Relaxed structures: I-42m V3S(100) on I41/amd HfSiO4(110)

2 cells of V3S(100) on 3 of HfSiO4(110), with [001] along [1-10]; the film is strained by +2.5% and −4.7% in the plane and +1.6% along its normal. The learned potential PET-MAD placed the film on the substrate, for up to three pairs of terminations. DFT then relaxed up to 6 Å on each side of the interface, with the rest of the substrate held and the rest of the film rigid, and the same atoms of each slab alone.

The strained slab of I-42m V3S(100) alone (24 S and 72 V atoms), relaxed in r2SCAN+rVV10:
96
Lattice="-7.7998 5.0152 0 -0.9373 -10.0304 0 0 0 26.88" pbc="T T F"
S -2.559 -7.904 6.603
S -6.459 -5.397 6.603
V -3.421 -2.944 6.886
V -7.321 -0.437 6.886
V -3.513 0.64 7.103
V -7.412 3.148 7.103
V -4.463 -6.562 7.399
V -8.363 -4.054 7.399
V -1.067 -3.915 7.808
V -4.967 -1.407 7.808
V -2.212 -1.238 7.936
V -6.112 1.27 7.936
S -3.182 -4.818 8.265
S -7.082 -2.31 8.265
V -1.535 -6.542 8.391
V -5.435 -4.034 8.391
V -2.924 -8.708 8.855
V -6.824 -6.2 8.855
S -0.292 -0.469 8.978
S -4.191 2.039 8.978
V -3.188 -2.722 9.541
V -7.088 -0.214 9.541
V -0.254 -2.687 9.644
V -4.154 -0.18 9.644
V -4.128 -6.201 9.996
V -8.028 -3.694 9.996
V -1.856 -4.873 10.394
V -5.756 -2.365 10.394
S -2.128 -7.406 10.642
S -6.028 -4.899 10.642
V -1.711 -0.55 10.717
V -5.611 1.957 10.717
S -1.833 -2.736 11.439
S -5.733 -0.228 11.439
V -3.142 1.559 11.509
V -7.042 4.066 11.509
V -4.1 -4.096 11.604
V -8 -1.589 11.604
V -3.709 -1.332 12.058
V -7.609 1.176 12.058
V -1.635 -8.934 12.578
V -5.535 -6.426 12.578
V -2.807 -6.263 12.577
V -6.707 -3.756 12.577
V -2.435 -3.666 13.441
V -1.073 -1.505 13.442
V -6.335 -1.158 13.441
S -2.695 0.242 13.441
V -4.973 1.002 13.442
S -6.595 2.75 13.441
S -0.812 -5.412 13.451
S -4.712 -2.905 13.451
V -3.675 -7.619 14.301
V -0.768 -7.583 14.301
V -7.575 -5.111 14.301
V -4.668 -5.075 14.301
V -3.702 -1.329 14.83
V -7.601 1.179 14.83
V -1.347 0.171 15.275
V -5.247 2.679 15.275
V -2.204 -5.567 15.381
V -6.104 -3.059 15.381
S -1.615 -2.401 15.453
S -5.515 0.107 15.453
V -3.568 -3.451 16.096
V -7.468 -0.944 16.096
S -2.362 -7.782 16.221
S -6.262 -5.274 16.221
V -3.584 0.973 16.525
V -7.484 3.481 16.525
V -4.302 -6.481 16.846
V -8.202 -3.973 16.846
V -1.013 -3.901 17.186
V -4.912 -1.394 17.186
V -2.185 -1.208 17.367
V -6.085 1.299 17.367
S -3.021 -4.831 17.809
S -6.921 -2.323 17.809
V -1.421 -6.552 17.977
V -5.321 -4.044 17.977
V -2.872 -8.667 18.47
V -6.772 -6.159 18.47
S -0.281 -0.374 18.629
S -4.181 2.134 18.629
V -3.121 -2.762 18.914
V -7.021 -0.254 18.914
V -4.132 -0.169 19.066
V -8.032 2.339 19.066
V -4.024 -6.017 19.435
V -7.924 -3.509 19.435
V -1.517 -4.82 19.694
V -5.417 -2.312 19.694
V -2.106 -0.996 20.012
V -6.006 1.512 20.012
S -2.017 -7.2 20.221
S -5.917 -4.692 20.221
